Relaxed structures: R-3c Ba3W2O9(11-20) on P42/mnm SnO2(101)

1 cell of Ba3W2O9(11-20) on 3 of SnO2(101), with [1-10-1] along [1-1-1]; the film is strained by +3.0% and −1.7% in the plane and +0.2% along its normal. The learned potential PET-MAD placed the film on the substrate, for up to three pairs of terminations. DFT then relaxed up to 6 Å on each side of the interface, with the rest of the substrate held and the rest of the film rigid, and the same atoms of each slab alone.

The interface (24 Ba, 156 O, 42 Sn and 16 W atoms), relaxed in r2SCAN+rVV10:
238
Lattice="4.7519 5.7317 0 -9.5039 5.7317 0 0 0 51.2" pbc="T T F"
O -3.258 3.852 6.799
O 1.494 3.851 6.799
O -8.627 6.72 6.801
O -3.876 6.72 6.801
O 0.876 6.72 6.801
O -3.258 9.583 6.799
Sn -2.557 2.227 7.673
Sn -4.57 5.092 7.674
Sn 0.182 5.092 7.674
Sn -7.309 7.959 7.673
Sn -2.557 7.959 7.673
Sn -4.57 10.824 7.674
O -0.912 3.379 8.374
O -6.218 6.245 8.371
O -1.466 6.245 8.371
O 3.286 6.245 8.371
O -5.663 9.11 8.374
O -0.912 9.11 8.374
O -3.297 2.027 9.554
O 1.455 2.027 9.554
O -3.832 4.892 9.556
O 0.92 4.892 9.556
O -3.297 7.759 9.554
O -3.832 10.623 9.556
Sn -4.784 3.222 10.281
Sn -0.032 3.222 10.281
Sn -7.097 6.088 10.28
Sn -2.345 6.088 10.28
Sn 2.407 6.088 10.28
Sn -4.784 8.953 10.281
O -0.927 1.568 11.101
O -6.204 4.433 11.099
O -1.452 4.433 11.099
O 3.3 4.433 11.099
O -5.679 7.3 11.101
O -0.927 7.299 11.101
O -3.828 3.098 12.129
O 0.923 3.098 12.129
O -8.052 5.964 12.129
O -3.3 5.964 12.129
O 1.452 5.964 12.129
O -3.828 8.829 12.129
Sn 0 1.436 12.941
Sn -7.128 4.302 12.941
Sn -2.376 4.302 12.941
Sn 2.376 4.302 12.941
Sn -4.752 7.168 12.941
Sn 0 7.168 12.941
O -1.452 2.64 13.753
O -5.676 5.506 13.753
O -0.923 5.506 13.753
O 3.828 5.506 13.753
O -6.204 8.372 13.753
O -1.452 8.372 13.753
O 0.923 1.306 14.786
O -3.3 4.172 14.786
O 1.452 4.172 14.786
O -3.828 7.037 14.786
O 0.924 7.037 14.786
O -3.3 9.903 14.786
Sn -2.376 2.51 15.598
Sn -4.752 5.376 15.598
Sn 0 5.376 15.598
Sn -7.128 8.242 15.598
Sn -2.376 8.242 15.598
Sn -4.752 11.107 15.598
O -5.676 3.714 16.41
O -0.923 3.714 16.41
O -6.204 6.58 16.41
O -1.452 6.58 16.41
O 3.3 6.58 16.41
O -5.676 9.446 16.41
O -3.3 2.38 17.442
O 1.452 2.38 17.442
O -8.58 5.246 17.442
O -3.828 5.246 17.442
O 0.924 5.246 17.442
O -3.3 8.111 17.442
Sn -4.752 3.584 18.255
Sn 0 3.584 18.255
Sn -7.128 6.45 18.255
Sn -2.376 6.45 18.255
Sn 2.376 6.45 18.255
Sn -4.752 9.316 18.255
O -0.923 1.922 19.067
O -6.204 4.788 19.067
O -1.452 4.788 19.067
O 3.3 4.788 19.067
O -5.676 7.654 19.067
O -0.923 7.654 19.067
O -3.829 3.462 20.096
O 0.921 3.473 20.106
O -8.036 6.331 20.11
O -3.288 6.333 20.112
O 1.47 6.314 20.114
O -3.833 9.207 20.103
Sn 0.033 1.833 20.919
Sn -7.133 4.638 20.904
Sn -2.392 4.634 20.901
Sn 2.376 4.619 20.919
Sn 0.035 7.544 20.907
Sn -4.729 7.572 20.926
O -5.625 5.839 21.54
O -0.883 5.826 21.545
O 3.873 5.838 21.535
O -1.453 2.995 21.727
O -1.434 8.725 21.714
O -6.198 8.73 21.771
O 0.951 1.646 22.816
O -3.243 4.523 22.834
O -3.79 7.382 22.815
O 0.923 7.367 22.805
O -3.213 10.257 22.839
O 1.529 4.53 22.88
Sn 4.642 5.648 23.344
Sn -4.87 5.641 23.359
Sn -0.129 5.607 23.362
Sn -2.283 2.793 23.668
Sn -2.205 8.53 23.655
Sn -7.001 8.55 23.781
O -1.423 1.115 24.219
O -6.152 6.831 24.245
O -1.416 6.82 24.236
O -5.62 4.123 24.354
O -0.922 4.11 24.367
O -5.566 9.871 24.368
O -2.949 2.775 25.828
O 2.028 2.804 25.891
O -2.611 8.499 25.951
Ba -7.386 5.583 26.124
Ba -2.489 5.519 26.16
Ba 2.324 5.531 26.159
O -0.172 1.299 26.856
O -5.066 6.97 26.909
O -0.335 7.162 26.949
O -0.173 4.246 27.001
O -5.049 9.875 27.044
O -5.095 4.012 27.055
W -3.639 2.678 27.56
W 0.602 2.742 27.578
W -1.771 8.457 27.594
W -5.83 8.394 27.675
O -7.38 7.181 28.214
O 2.148 3.898 28.307
O -2.782 4.036 28.418
O 1.984 7.038 28.369
O -2.528 7.046 28.46
O -2.558 9.803 28.518
O -0.258 8.388 29.123
O -0.112 2.668 29.245
Ba -4.981 5.495 29.335
Ba -0.242 5.618 29.344
O -5.112 8.354 29.321
Ba 4.536 5.584 29.374
Ba -2.637 2.732 31.014
Ba 2.124 2.698 30.956
Ba -2.619 8.394 31.014
O 2.244 5.536 31.052
O -7.494 5.587 31.052
O -2.624 5.561 31.213
O -4.91 4.164 31.856
O -0.364 4.174 31.859
O -4.888 6.958 31.862
O -0.341 6.967 31.856
O -0.251 1.104 31.962
O -5.001 10.025 31.963
W -8.28 5.574 32.69
W -4.1 5.555 32.686
W -1.15 5.575 32.685
W 3.027 5.558 32.691
O -2.627 4.296 33.418
O -2.625 6.838 33.411
O 2.217 4.166 33.522
O -7.473 6.967 33.519
O 2.238 6.96 33.513
O -2.739 9.909 33.52
O 4.502 5.567 34.164
O -4.886 5.543 34.323
O -0.364 5.585 34.323
Ba -0.246 2.665 34.362
Ba -0.252 8.429 34.421
Ba -5.013 8.462 34.358
Ba -2.628 5.564 36.014
O -2.742 2.721 36.11
Ba 2.133 5.528 36.072
Ba -7.389 5.598 36.072
O -2.508 8.402 36.11
O 2.128 2.696 36.271
O -0.157 1.298 36.914
O -0.136 4.092 36.92
O -5.116 7.04 36.917
O -5.093 9.832 36.914
O -5.003 3.97 37.02
O -0.249 7.159 37.022
W -3.528 2.708 37.748
W 0.652 2.689 37.744
W -5.902 8.44 37.744
W -1.725 8.424 37.749
O 2.127 3.972 38.469
O -7.379 7.162 38.476
O -2.721 4.101 38.577
O -2.535 7.032 38.58
O 2.013 7.043 38.578
O -2.514 9.826 38.571
O -0.25 8.432 39.222
O -0.134 2.677 39.381
Ba -4.998 5.531 39.42
Ba -0.261 5.596 39.416
O -5.116 8.451 39.381
Ba 4.5 5.563 39.479
Ba -2.599 2.727 41.096
Ba 2.125 2.697 41.066
Ba -2.656 8.4 41.094
O -7.54 5.551 41.253
O -2.617 5.562 41.258
O 2.288 5.575 41.252
O -4.885 4.155 41.955
O -0.329 4.156 41.963
O -4.913 6.967 41.96
O -0.357 6.975 41.955
O -0.24 1.113 42.153
O -5.01 10.012 42.153
W -4.071 5.569 42.789
W -1.174 5.558 42.779
W -8.261 5.532 42.925
W 3.006 5.596 42.926
O -2.617 4.254 43.429
O -2.633 6.878 43.426
O 2.235 7.065 43.646
O -2.733 9.797 43.648
O 2.217 4.132 43.655
O -7.471 6.995 43.653
Ba -0.151 2.72 44.245
Ba -5.102 8.414 44.244
Ba -0.262 8.431 44.211
O 4.501 5.566 44.311
O -4.86 5.532 44.389
O -0.398 5.601 44.386

The strained slab of R-3c Ba3W2O9(11-20) alone (24 Ba, 72 O and 16 W atoms), relaxed in r2SCAN+rVV10:
112
Lattice="4.7519 5.7317 0 -9.5039 5.7317 0 0 0 32" pbc="T T F"
O -2.779 2.727 6.827
O -2.484 8.401 6.825
O 2.122 2.698 6.917
Ba -7.477 5.549 6.971
Ba -2.639 5.564 7.016
Ba 2.216 5.581 6.971
O -0.162 1.271 7.557
O -0.157 4.187 7.566
O -5.103 6.942 7.566
O -5.098 9.858 7.559
O -5.013 4.012 7.778
O -0.245 7.118 7.778
W 0.624 2.73 8.294
W -5.884 8.399 8.296
W -3.556 2.689 8.433
W -1.701 8.439 8.427
O 2.126 3.983 9.071
O -7.385 7.145 9.072
O 2.041 7.022 9.25
O -2.544 9.836 9.249
O -2.744 4.106 9.262
O -2.512 7.025 9.261
O -0.093 2.704 9.966
O -5.167 8.424 9.966
O -0.25 8.43 9.952
Ba -5.042 5.546 10.134
Ba -0.223 5.581 10.131
Ba 4.499 5.564 10.151
Ba 2.121 2.699 11.739
Ba -2.64 2.733 11.796
O 2.241 5.537 11.834
O -7.497 5.588 11.834
Ba -2.622 8.395 11.796
O -2.627 5.562 11.995
O -4.912 4.164 12.638
O -0.367 4.175 12.641
O -4.891 6.958 12.644
O -0.344 6.967 12.638
O -0.254 1.105 12.744
O -5.004 10.025 12.746
W -8.283 5.574 13.472
W -4.103 5.556 13.468
W -1.153 5.575 13.468
W 3.024 5.558 13.473
O -2.63 4.297 14.2
O -2.628 6.839 14.193
O 2.214 4.166 14.304
O -7.476 6.968 14.301
O 2.235 6.96 14.295
O -2.742 9.909 14.302
O 4.499 5.567 14.946
Ba -0.249 2.666 15.144
O -4.889 5.544 15.105
O -0.367 5.585 15.105
Ba -5.016 8.463 15.14
Ba -0.255 8.43 15.203
Ba -2.631 5.564 16.797
O -2.745 2.722 16.892
Ba 2.13 5.529 16.854
Ba -7.392 5.599 16.854
O -2.511 8.403 16.892
O 2.125 2.696 17.053
O -0.16 1.298 17.696
O -0.139 4.092 17.702
O -5.119 7.041 17.699
O -5.096 9.833 17.697
O -5.006 3.97 17.802
O -0.252 7.16 17.804
W -3.531 2.708 18.53
W 0.649 2.69 18.526
W -5.905 8.441 18.526
W -1.728 8.424 18.531
O 2.124 3.973 19.251
O -7.382 7.162 19.258
O -2.724 4.102 19.359
O -2.538 7.032 19.362
O 2.01 7.044 19.36
O -2.517 9.826 19.353
O -0.253 8.433 20.004
O -0.137 2.678 20.163
Ba -5.001 5.531 20.203
Ba -0.264 5.597 20.198
O -5.119 8.451 20.163
Ba 4.497 5.564 20.261
Ba 2.122 2.698 21.848
Ba -2.602 2.727 21.878
Ba -2.659 8.4 21.876
O -7.543 5.551 22.035
O -2.62 5.563 22.04
O 2.285 5.575 22.035
O -4.888 4.155 22.737
O -0.332 4.157 22.745
O -4.916 6.967 22.742
O -0.36 6.976 22.737
O -0.243 1.114 22.935
O -5.013 10.012 22.936
W -4.074 5.57 23.572
W -1.177 5.559 23.561
W -8.264 5.533 23.707
W 3.003 5.597 23.708
O -2.62 4.255 24.211
O -2.636 6.878 24.209
O 2.214 4.133 24.438
O -7.474 6.996 24.436
O 2.232 7.065 24.428
O -2.736 9.797 24.43
Ba -0.154 2.72 25.028
Ba -5.105 8.414 25.026
Ba -0.265 8.432 24.993
O 4.498 5.567 25.093
O -4.863 5.533 25.172
O -0.401 5.601 25.168
